Relaxed structures: Pm-3n Nb3Au(110) on R-3m LaSb5O12(10-14)

2 cells of Nb3Au(110) on 1 of LaSb5O12(10-14), with [1-10] along [1-210]; the film is strained by −1.0% and −3.6% in the plane and +2.6% along its normal. The learned potential PET-MAD placed the film on the substrate, for up to three pairs of terminations. DFT then relaxed up to 6 Å on each side of the interface, with the rest of the substrate held and the rest of the film rigid, and the same atoms of each slab alone.

The interface (16 Au, 6 La, 48 Nb, 72 O and 30 Sb atoms), relaxed in r2SCAN+rVV10:
172
Lattice="7.285 0 0 0 10.0328 0 0 0 50.4" pbc="T T F"
O 6.77 6.853 7.224
Sb 1.395 6.345 7.508
O 0.045 0.133 8.126
Sb 0.007 2.056 8.193
O 6.149 7.578 8.31
O 1.693 7.929 8.558
O 1.347 5.138 9.097
Sb 0.101 8.704 9.423
O 1.456 2.24 9.499
O 5.78 2.18 9.455
O 5.606 5.07 9.494
La 3.761 3.837 9.704
O 3.626 1.197 10.458
Sb 7.187 5.265 10.603
O 5.926 9.453 10.595
O 1.364 9.505 10.731
O 0.037 7.252 10.809
Sb 5.441 1.246 11.193
Sb 1.82 1.316 11.233
O 3.579 5.37 11.598
Sb 3.642 7.369 11.599
O 4.994 3.119 11.783
O 2.269 3.16 11.784
O 7.256 1.448 11.945
O 5.054 0.375 12.93
O 5.095 7.429 12.93
La 0.008 8.916 12.911
O 2.187 0.461 12.988
Sb 3.637 3.921 12.981
O 2.218 7.477 12.958
O 0 6.421 13.93
O 2.272 4.724 14.134
O 5.013 4.724 14.134
Sb 3.642 0.519 14.337
O 3.642 2.501 14.336
Sb 1.821 6.568 14.679
Sb 5.464 6.568 14.679
O 0 0.602 15.021
Sb 0 2.583 15.02
O 1.371 8.411 15.224
O 5.914 8.411 15.224
O 3.642 6.715 15.428
O 1.438 2.691 16.379
O 5.847 2.691 16.379
La 3.642 4.196 16.398
O 1.438 5.702 16.417
O 5.847 5.702 16.417
Sb 0 9.213 16.398
O 3.642 1.678 17.368
O 1.371 10.014 17.572
O 5.914 10.014 17.572
Sb 0 5.809 17.776
O 0 7.791 17.774
Sb 1.821 1.825 18.117
Sb 5.464 1.825 18.117
O 3.642 5.891 18.46
Sb 3.642 7.873 18.458
O 2.272 3.668 18.662
O 5.013 3.668 18.662
O 0 1.972 18.866
Sb 3.642 4.47 19.836
O 2.204 7.98 19.818
O 5.081 7.98 19.818
La 0 9.486 19.836
O 2.204 0.959 19.855
O 5.081 0.959 19.855
O 0 6.968 20.807
O 2.272 5.271 21.01
O 5.013 5.271 21.01
Sb 3.642 1.066 21.214
O 3.642 3.048 21.213
Sb 1.821 7.114 21.555
Sb 5.464 7.114 21.555
O 0 1.149 21.898
Sb 0 3.13 21.897
O 1.371 8.958 22.1
O 5.914 8.958 22.1
O 3.642 7.261 22.304
O 5.777 3.205 23.22
Sb 0.002 9.775 23.242
O 1.41 3.258 23.305
La 3.621 4.726 23.275
O 1.444 6.238 23.295
O 5.845 6.229 23.287
O 3.57 2.231 24.345
O 5.887 0.54 24.357
O 1.355 0.576 24.45
Sb 7.279 6.333 24.623
O 0.025 8.319 24.606
Sb 5.422 2.362 25.003
Sb 1.767 2.417 25.113
O 5.008 4.251 25.507
O 3.657 6.521 25.5
Sb 3.459 8.514 25.457
O 2.276 4.251 25.63
O 7.222 2.628 25.665
La 7.266 9.994 26.463
O 5.137 1.514 26.72
O 4.97 8.874 26.666
Sb 3.714 5.015 26.76
O 2.109 8.689 26.907
O 1.841 1.57 26.963
Sb 4.626 0.202 28.238
Sb 7.043 7.434 28.508
O 3.639 2.677 28.736
O 1.114 4.862 28.672
O 3.781 7.381 28.769
O 5.891 3.862 28.882
Nb 1.97 1.297 28.978
Nb 2.145 8.854 29.007
Nb 2.291 6.31 29.534
Nb 2.269 3.716 29.733
Nb 5.079 2.603 30.121
Nb 6.781 5.03 30.059
Nb 6.739 9.992 30.07
Nb 4.956 7.585 30.307
Au 3.912 0.071 31.18
Au 0.406 2.43 31.186
Au 4.137 5.088 31.317
Au 0.475 7.573 31.28
Nb 1.273 0.031 32.162
Nb 1.288 5.01 32.241
Nb 3.207 2.567 32.269
Nb 3.142 7.561 32.264
Nb 5.932 3.769 33.033
Nb 5.838 8.833 33.04
Nb 5.825 1.269 33.065
Nb 5.909 6.314 33.144
Nb 1.31 2.52 34.046
Nb 3.13 0.024 34.055
Nb 3.154 5.056 34.089
Nb 1.308 7.572 34.061
Au 0.417 0.033 34.991
Au 4.052 2.542 34.999
Au 0.417 5.049 34.991
Au 4.052 7.559 34.999
Nb 4.957 0.035 35.967
Nb 6.801 2.54 35.971
Nb 4.957 5.052 35.967
Nb 6.801 7.557 35.971
Nb 2.235 1.273 36.887
Nb 2.228 3.782 36.885
Nb 2.235 6.29 36.887
Nb 2.228 8.799 36.885
Nb 6.808 0.036 37.797
Nb 4.949 2.542 37.8
Nb 6.808 5.052 37.797
Nb 4.949 7.558 37.8
Au 4.063 0.033 38.743
Au 4.063 5.05 38.743
Au 0.406 2.542 38.752
Au 0.406 7.559 38.752
Nb 3.115 2.541 39.749
Nb 3.115 7.557 39.749
Nb 1.356 0.033 39.752
Nb 1.356 5.049 39.752
Nb 5.877 1.283 40.633
Nb 5.875 3.79 40.632
Nb 5.877 6.3 40.633
Nb 5.875 8.806 40.632
Nb 3.21 0.036 41.532
Nb 1.262 2.54 41.538
Nb 3.21 5.052 41.532
Nb 1.262 7.556 41.538
Au 0.492 0.031 42.517
Au 3.97 2.542 42.519
Au 0.492 5.047 42.517
Au 3.97 7.559 42.519
Nb 5.065 0.032 43.216
Nb 6.681 2.539 43.217
Nb 5.065 5.048 43.216
Nb 6.681 7.555 43.217

The strained slab of Pm-3n Nb3Au(110) alone (16 Au and 48 Nb atoms), relaxed in r2SCAN+rVV10:
64
Lattice="7.285 0 0 0 10.0328 0 0 0 26.88" pbc="T T F"
Nb 2.24 1.223 6.645
Nb 2.239 3.73 6.648
Nb 2.24 6.239 6.645
Nb 2.239 8.746 6.648
Nb 4.937 2.475 7.335
Nb 6.827 4.985 7.335
Nb 4.937 7.491 7.335
Nb 6.827 10.002 7.335
Au 0.314 2.476 8.113
Au 4.166 4.983 8.112
Au 0.314 7.492 8.113
Au 4.166 10 8.112
Nb 3.164 2.474 9.2
Nb 1.321 4.983 9.196
Nb 3.164 7.49 9.2
Nb 1.321 9.999 9.196
Nb 5.882 1.223 10.125
Nb 5.882 3.731 10.123
Nb 5.882 6.239 10.125
Nb 5.882 8.747 10.123
Nb 1.257 2.474 10.979
Nb 3.226 4.982 10.979
Nb 1.257 7.49 10.979
Nb 3.226 9.998 10.979
Au 4.058 2.475 12.01
Au 0.423 4.982 12.002
Au 4.058 7.492 12.01
Au 0.423 9.999 12.002
Nb 6.808 2.473 12.982
Nb 4.963 4.985 12.978
Nb 6.808 7.49 12.982
Nb 4.963 10.001 12.978
Nb 2.242 1.206 13.898
Nb 2.235 3.715 13.896
Nb 2.242 6.223 13.898
Nb 2.235 8.732 13.896
Nb 4.956 2.475 14.811
Nb 6.815 4.985 14.807
Nb 4.956 7.491 14.811
Nb 6.815 10.001 14.807
Au 0.413 2.475 15.762
Au 4.069 4.983 15.754
Au 0.413 7.492 15.762
Au 4.069 9.999 15.754
Nb 3.121 2.474 16.76
Nb 1.363 4.982 16.763
Nb 3.121 7.49 16.76
Nb 1.363 9.998 16.763
Nb 5.884 1.216 17.643
Nb 5.881 3.723 17.643
Nb 5.884 6.232 17.643
Nb 5.881 8.739 17.643
Nb 1.269 2.473 18.549
Nb 3.216 4.985 18.543
Nb 1.269 7.489 18.549
Nb 3.216 10.001 18.543
Au 3.976 2.475 19.53
Au 0.499 4.98 19.528
Au 3.976 7.492 19.53
Au 0.499 9.997 19.528
Nb 6.688 2.472 20.227
Nb 5.072 4.981 20.227
Nb 6.688 7.488 20.227
Nb 5.072 9.998 20.227

The interface (16 Au, 6 La, 48 Nb, 72 O and 30 Sb atoms), relaxed in r2SCAN+rVV10:
172
Lattice="7.285 0 0 0 10.0328 0 0 0 50.4" pbc="T T F"
O 6.77 6.853 6.939
Sb 1.395 6.345 7.222
O 0.045 0.133 7.84
Sb 0.007 2.056 7.908
O 6.149 7.578 8.024
O 1.693 7.929 8.273
O 1.347 5.138 8.811
Sb 0.101 8.704 9.137
O 1.456 2.24 9.214
O 5.78 2.18 9.17
O 5.606 5.07 9.209
La 3.761 3.837 9.419
O 3.626 1.197 10.173
Sb 7.187 5.265 10.318
O 5.926 9.453 10.309
O 1.364 9.505 10.446
O 0.037 7.252 10.523
Sb 5.441 1.246 10.908
Sb 1.82 1.316 10.947
O 3.579 5.37 11.313
Sb 3.642 7.369 11.313
O 4.994 3.119 11.497
O 2.269 3.16 11.499
O 7.256 1.448 11.66
O 5.054 0.375 12.645
O 5.095 7.429 12.645
La 0.008 8.916 12.625
O 2.187 0.461 12.702
Sb 3.637 3.921 12.695
O 2.218 7.477 12.673
O 0 6.421 13.645
O 2.272 4.724 13.848
O 5.013 4.724 13.848
Sb 3.642 0.519 14.052
O 3.642 2.501 14.051
Sb 1.821 6.568 14.393
Sb 5.464 6.568 14.393
O 0 0.602 14.736
Sb 0 2.583 14.735
O 1.371 8.411 14.939
O 5.914 8.411 14.939
O 3.642 6.715 15.142
O 1.438 2.691 16.094
O 5.847 2.691 16.094
La 3.642 4.196 16.113
O 1.438 5.702 16.131
O 5.847 5.702 16.131
Sb 0 9.213 16.113
O 3.642 1.678 17.083
O 1.371 10.014 17.287
O 5.914 10.014 17.287
Sb 0 5.809 17.49
O 0 7.791 17.489
Sb 1.821 1.825 17.832
Sb 5.464 1.825 17.832
O 3.642 5.891 18.174
Sb 3.642 7.873 18.173
O 2.272 3.668 18.377
O 5.013 3.668 18.377
O 0 1.972 18.58
O 2.204 7.98 19.532
O 5.081 7.98 19.532
O 2.204 0.959 19.57
O 5.081 0.959 19.57
Sb 3.642 4.47 19.551
La 0 9.486 19.551
O 0 6.968 20.521
O 2.272 5.271 20.725
O 5.013 5.271 20.725
Sb 3.642 1.066 20.929
O 3.642 3.048 20.927
Sb 1.821 7.114 21.27
Sb 5.464 7.114 21.27
O 0 1.149 21.613
Sb 0 3.13 21.611
O 1.371 8.958 21.815
O 5.914 8.958 21.815
O 3.642 7.261 22.019
O 1.404 3.243 23.016
O 5.795 3.226 22.965
La 3.611 4.724 22.986
O 1.464 6.224 22.985
O 5.813 6.249 23.008
Sb 0.006 9.762 22.97
O 5.89 0.544 24.088
O 3.573 2.25 24.055
O 1.324 0.566 24.189
Sb 0.009 6.295 24.297
O 0.052 8.306 24.354
Sb 5.413 2.388 24.738
Sb 1.763 2.408 24.816
O 2.214 4.284 25.32
O 4.953 4.269 25.27
O 7.217 2.616 25.45
O 3.518 6.581 25.496
Sb 3.879 8.505 25.805
La 7.158 0.013 26.226
O 5.129 1.357 26.397
O 1.88 1.396 26.599
Sb 3.626 4.962 26.57
O 5.601 8.183 26.73
O 3.397 3.292 27.594
Sb 6.816 6.611 27.557
O 3.034 8.653 27.57
O 5.15 5.395 27.929
O 2.648 5.67 28.213
Sb 4.894 1.538 28.587
Nb 2.095 1.68 28.562
Au 0.5 3.792 28.807
Au 0.879 9.109 28.903
Nb 3.746 9.13 29.361
Nb 3.55 4.083 29.492
Nb 1.413 6.353 29.596
O 4.538 7.321 29.77
Nb 5.895 5.504 30.146
Nb 6.388 0.395 30.531
Nb 6.289 7.96 30.644
Nb 6.152 2.925 30.729
Nb 3.498 1.705 31.234
Nb 1.646 4.198 31.366
Nb 3.41 6.783 31.383
Nb 1.833 9.206 31.463
Au 0.818 1.666 32.366
Au 4.352 4.28 32.351
Au 0.725 6.687 32.373
Au 4.492 9.305 32.36
Nb 5.271 1.736 33.291
Nb 7.135 4.236 33.289
Nb 5.267 6.716 33.31
Nb 7.2 9.205 33.355
Nb 2.599 2.961 34.207
Nb 2.636 7.969 34.184
Nb 2.607 0.443 34.288
Nb 2.542 5.459 34.284
Nb 7.168 1.694 35.156
Nb 5.309 4.2 35.153
Nb 7.168 6.711 35.156
Nb 5.309 9.217 35.153
Au 4.423 1.694 36.131
Au 0.773 4.203 36.123
Au 4.423 6.71 36.131
Au 0.773 9.22 36.123
Nb 1.673 1.696 37.103
Nb 3.518 4.201 37.099
Nb 1.673 6.712 37.103
Nb 3.518 9.217 37.099
Nb 6.246 0.454 38.017
Nb 6.239 2.963 38.019
Nb 6.246 5.47 38.017
Nb 6.239 7.979 38.019
Nb 3.544 1.697 38.955
Nb 1.658 4.205 38.979
Nb 3.544 6.713 38.955
Nb 1.658 9.222 38.979
Au 0.758 1.697 39.847
Au 0.758 6.713 39.847
Au 4.474 4.205 39.854
Au 4.474 9.221 39.854
Nb 5.417 1.696 40.891
Nb 5.417 6.712 40.891
Nb 7.155 4.207 41.041
Nb 7.155 9.223 41.041
Nb 2.604 0.453 41.669
Nb 2.604 2.955 41.668
Nb 2.604 5.469 41.669
Nb 2.604 7.972 41.668
Nb 0.019 1.695 42.634
Nb 0.019 6.712 42.634
Nb 5.216 4.203 42.667
Nb 5.216 9.219 42.667
Au 4.478 1.693 43.524
Au 4.478 6.71 43.524

The strained slab of Pm-3n Nb3Au(110) alone (16 Au and 48 Nb atoms), relaxed in r2SCAN+rVV10:
64
Lattice="7.285 0 0 0 10.0328 0 0 0 28" pbc="T T F"
Au 0.784 4.19 6.619
Au 0.781 9.206 6.615
Nb 1.481 1.679 7.485
Nb 3.601 4.19 7.515
Nb 1.481 6.7 7.485
Nb 3.6 9.206 7.515
Nb 6.179 0.414 8.427
Nb 6.177 2.949 8.428
Nb 6.179 5.43 8.427
Nb 6.176 7.965 8.427
Nb 3.431 1.681 9.1
Nb 3.431 6.696 9.1
Nb 1.694 4.187 9.319
Nb 1.693 9.204 9.318
Au 0.752 1.679 10.273
Au 4.339 4.187 10.261
Au 0.752 6.695 10.273
Au 4.338 9.204 10.26
Nb 5.261 1.677 11.115
Nb 5.261 6.694 11.115
Nb 7.093 4.188 11.163
Nb 7.093 9.204 11.162
Nb 2.551 0.429 12.128
Nb 2.551 2.945 12.125
Nb 2.551 5.446 12.129
Nb 2.549 7.962 12.125
Nb 7.118 1.679 13.021
Nb 5.259 4.186 13.018
Nb 7.118 6.696 13.021
Nb 5.259 9.202 13.018
Au 4.373 1.679 13.997
Au 0.723 4.188 13.988
Au 4.373 6.695 13.997
Au 0.723 9.205 13.988
Nb 1.624 1.681 14.969
Nb 3.469 4.186 14.964
Nb 1.624 6.697 14.969
Nb 3.469 9.202 14.964
Nb 6.197 0.439 15.883
Nb 6.19 2.948 15.884
Nb 6.197 5.455 15.883
Nb 6.19 7.964 15.884
Nb 3.494 1.682 16.821
Nb 1.608 4.19 16.845
Nb 3.494 6.698 16.821
Nb 1.608 9.207 16.845
Au 0.708 1.682 17.712
Au 4.424 4.19 17.719
Au 0.708 6.699 17.712
Au 4.424 9.206 17.719
Nb 5.367 1.681 18.756
Nb 5.367 6.697 18.756
Nb 7.106 4.192 18.907
Nb 7.106 9.208 18.907
Nb 2.554 0.438 19.535
Nb 2.554 2.94 19.534
Nb 2.554 5.454 19.535
Nb 2.554 7.957 19.534
Nb 7.255 1.68 20.499
Nb 5.166 4.188 20.533
Nb 7.255 6.697 20.499
Nb 5.166 9.204 20.533
Au 4.429 1.678 21.39
Au 4.429 6.695 21.39
